Relaxed structures from a DFT study of these cases:
- the etch step (*Ge)(*GeH)(*Si)SiH + F2(g) → (*Ge)(*Si)SiHF + *GeHF (F2 breaking the Si-Ge dimer bond) on Si0.5Ge0.5(100)-(2×1), with one H on each dimer atom
- the etch step F2(g) → F (on a further Si) + F (on the site's own Si and its neighbour Ge), with the surface's Si-Ge (the named bond) parted (the first reaction of F2 near the Si-Ge dimer bond of (*Ge)(*GeH)(*Si)SiH) on Si0.5Ge0.5(100)-(2×1), with one H on each dimer atom

They can include metastable forms and reference structures, such as a clean host or a free molecule. Learned potentials proposed many of the starting structures, and made any amorphous part.

A slab (Ge28H24Si28), relaxed in r2SCAN+rVV10 with the first 32 atoms held:
80
Lattice="11.0667 0 0 0 11.0667 0 0 0 22.5" pbc="T T F"
H 3.598 0.842 6.015
H 9.121 0.841 6.005
H 4.704 1.916 6.021
H 10.257 1.954 6.036
H 0.807 3.582 6.037
H 6.372 3.599 6.016
H 1.93 4.685 6.029
H 7.483 4.721 6.046
H 9.133 6.326 6.044
H 3.584 6.371 6
H 4.724 7.489 6.036
H 10.237 7.505 6.044
H 0.831 9.102 6.049
H 6.342 9.119 6.042
H 1.928 10.234 6.016
H 7.467 10.225 6.018
Ge 2.767 0 6.959
Ge 8.3 0 6.959
Si 0 2.767 6.959
Ge 5.533 2.767 6.959
Ge 2.767 5.533 6.959
Si 8.3 5.533 6.959
Si 0 8.3 6.959
Si 5.533 8.3 6.959
Si 1.383 1.383 8.343
Ge 6.917 1.383 8.343
Si 4.15 4.15 8.343
Ge 9.683 4.15 8.343
Si 1.383 6.917 8.343
Si 6.917 6.917 8.343
Ge 4.15 9.683 8.343
Ge 9.683 9.683 8.343
Si 2.725 2.807 9.675
Si 0.05 5.512 9.703
Ge 5.533 5.534 9.721
Ge 2.754 8.278 9.741
Si 8.258 8.303 9.688
Si 5.549 11.047 9.714
Ge 11.064 0.046 9.76
Ge 8.333 2.74 9.786
Ge 4.118 1.384 10.984
Ge 9.665 6.9 10.985
Si 1.367 4.127 11.135
Si 6.934 4.163 11.059
Si 1.395 9.702 11.055
Si 9.715 1.398 11.229
Ge 4.163 6.92 11.221
Ge 6.906 9.666 11.17
Ge 5.536 2.775 12.363
Si 8.28 5.543 12.356
Ge 11.052 8.325 12.36
Si 2.768 11.056 12.355
Si 0.036 2.764 12.581
Ge 2.729 5.492 12.614
Si 5.537 8.306 12.642
Ge 8.34 11.058 12.636
Si 1.459 1.287 13.821
Si 6.99 6.838 13.844
Si 4.081 9.776 13.838
Ge 6.828 1.438 13.932
Ge 4.226 4.076 13.944
Ge 9.631 4.238 13.851
Ge 1.286 6.987 13.924
Si 9.781 9.607 13.911
Si 4.993 0.457 15.11
Ge 3.258 2.179 15.143
Si 6.065 5.076 15.112
Si 10.524 6.051 15.133
Ge 8.799 7.782 15.12
Ge 2.264 8.876 15.122
Si 0.51 10.591 15.07
Ge 7.776 3.324 15.159
H 5.345 0.044 16.5
H 5.72 5.487 16.505
H 10.864 5.654 16.53
H 8.374 8.153 16.549
H 0.165 11.002 16.463
H 2.832 2.521 16.58
H 8.184 2.983 16.602
H 2.662 8.535 16.567

A slab (F2Ge28H24Si28), relaxed in r2SCAN+rVV10 with the first 32 atoms held:
82
Lattice="11.0667 0 0 0 11.0667 0 0 0 22.5" pbc="T T F"
H 3.598 0.842 6.015
H 9.121 0.841 6.005
H 4.704 1.916 6.021
H 10.257 1.954 6.036
H 0.807 3.582 6.037
H 6.372 3.599 6.016
H 1.93 4.685 6.029
H 7.483 4.721 6.046
H 9.133 6.326 6.044
H 3.584 6.371 6
H 4.724 7.489 6.036
H 10.237 7.505 6.044
H 0.831 9.102 6.049
H 6.342 9.119 6.042
H 1.928 10.234 6.016
H 7.467 10.225 6.018
Ge 2.767 0 6.959
Ge 8.3 0 6.959
Si 0 2.767 6.959
Ge 5.533 2.767 6.959
Ge 2.767 5.533 6.959
Si 8.3 5.533 6.959
Si 0 8.3 6.959
Si 5.533 8.3 6.959
Si 1.383 1.383 8.343
Ge 6.917 1.383 8.343
Si 4.15 4.15 8.343
Ge 9.683 4.15 8.343
Si 1.383 6.917 8.343
Si 6.917 6.917 8.343
Ge 4.15 9.683 8.343
Ge 9.683 9.683 8.343
Si 2.744 2.8 9.674
Si 0.034 5.518 9.704
Ge 5.527 5.539 9.724
Ge 2.753 8.279 9.741
Si 8.265 8.283 9.688
Si 5.542 11.065 9.713
Ge -0.001 0.045 9.759
Ge 8.336 2.737 9.787
Ge 4.144 1.409 11.029
Ge 9.643 6.876 11.03
Si 1.375 4.132 11.093
Si 6.935 4.165 11.053
Si 1.397 9.703 11.055
Ge 6.9 9.66 11.122
Si 9.717 1.396 11.229
Ge 4.157 6.922 11.228
Ge 5.577 2.821 12.427
Si 8.237 5.504 12.417
Ge 11.052 8.321 12.364
Si 2.772 11.062 12.358
Si 0.072 2.774 12.54
Ge 2.703 5.483 12.595
Si 5.54 8.339 12.614
Ge 8.328 11.019 12.592
Si 1.459 1.294 13.814
Ge 9.691 4.228 13.844
Si 6.965 6.883 13.847
Si 4.073 9.777 13.84
Ge 6.831 1.37 13.924
Ge 1.284 6.988 13.928
Si 9.776 9.608 13.901
Ge 4.193 4.1 13.959
Si 4.979 0.451 15.127
Ge 3.25 2.183 15.15
Si 10.526 6.058 15.149
Ge 8.797 7.791 15.124
Ge 2.252 8.884 15.122
Si 0.504 10.597 15.053
Ge 8.483 2.607 15.2
Si 5.482 5.67 15.218
F 4.421 6.761 15.771
H 9.479 1.633 15.858
H 6.117 5.076 16.415
H 0.168 11 16.449
H 5.337 0.04 16.515
H 10.865 5.659 16.544
H 2.82 2.517 16.585
F 7.763 3.418 16.586
H 8.379 8.166 16.553
H 2.615 8.583 16.579

A slab (F2Ge28H24Si28), relaxed in r2SCAN+rVV10 with the first 32 atoms held:
82
Lattice="11.0667 0 0 0 11.0667 0 0 0 22.5" pbc="T T F"
H 3.598 0.842 6.015
H 9.121 0.841 6.005
H 4.704 1.916 6.021
H 10.257 1.954 6.036
H 0.807 3.582 6.037
H 6.372 3.599 6.016
H 1.93 4.685 6.029
H 7.483 4.721 6.046
H 9.133 6.326 6.044
H 3.584 6.371 6
H 4.724 7.489 6.036
H 10.237 7.505 6.044
H 0.831 9.102 6.049
H 6.342 9.119 6.042
H 1.928 10.234 6.016
H 7.467 10.225 6.018
Ge 2.767 0 6.959
Ge 8.3 0 6.959
Si 0 2.767 6.959
Ge 5.533 2.767 6.959
Ge 2.767 5.533 6.959
Si 8.3 5.533 6.959
Si 0 8.3 6.959
Si 5.533 8.3 6.959
Si 1.383 1.383 8.343
Ge 6.917 1.383 8.343
Si 4.15 4.15 8.343
Ge 9.683 4.15 8.343
Si 1.383 6.917 8.343
Si 6.917 6.917 8.343
Ge 4.15 9.683 8.343
Ge 9.683 9.683 8.343
Si 5.54 0.002 9.714
Si 2.743 2.802 9.671
Si 0.031 5.52 9.705
Ge 5.529 5.538 9.726
Ge 2.757 8.275 9.744
Si 8.264 8.284 9.684
Ge 0 0.043 9.756
Ge 8.334 2.739 9.789
Ge 4.144 1.418 11.03
Ge 9.634 6.877 11.032
Si 1.376 4.133 11.088
Si 6.934 4.166 11.061
Si 1.398 9.702 11.052
Ge 6.899 9.659 11.114
Si 9.719 1.393 11.225
Ge 4.159 6.918 11.236
Ge 5.575 2.823 12.439
Si 8.233 5.506 12.429
Ge 11.052 8.319 12.358
Si 2.773 11.063 12.352
Si 0.08 2.767 12.532
Ge 2.71 5.464 12.6
Si 5.555 8.335 12.615
Ge 8.337 11.008 12.582
Si 1.467 1.293 13.812
Ge 9.709 4.222 13.826
Si 4.076 9.777 13.828
Ge 6.84 1.349 13.905
Si 6.964 6.88 13.879
Ge 1.284 6.983 13.916
Si 9.775 9.598 13.899
Ge 4.202 4.094 13.995
Si 4.987 0.443 15.121
Si 10.532 6.051 15.142
Ge 8.805 7.785 15.14
Ge 2.246 8.888 15.108
Si 0.494 10.605 15.052
Ge 3.254 2.169 15.164
Ge 8.313 2.779 15.184
Si 5.276 5.874 15.184
H 4.205 6.917 15.154
F 7.235 3.926 15.995
H 9.056 2.087 16.342
H 0.143 11.023 16.441
H 5.349 0.022 16.505
H 10.876 5.646 16.535
H 2.817 2.487 16.6
H 8.408 8.168 16.571
H 2.636 8.56 16.556
F 5.544 5.692 16.747
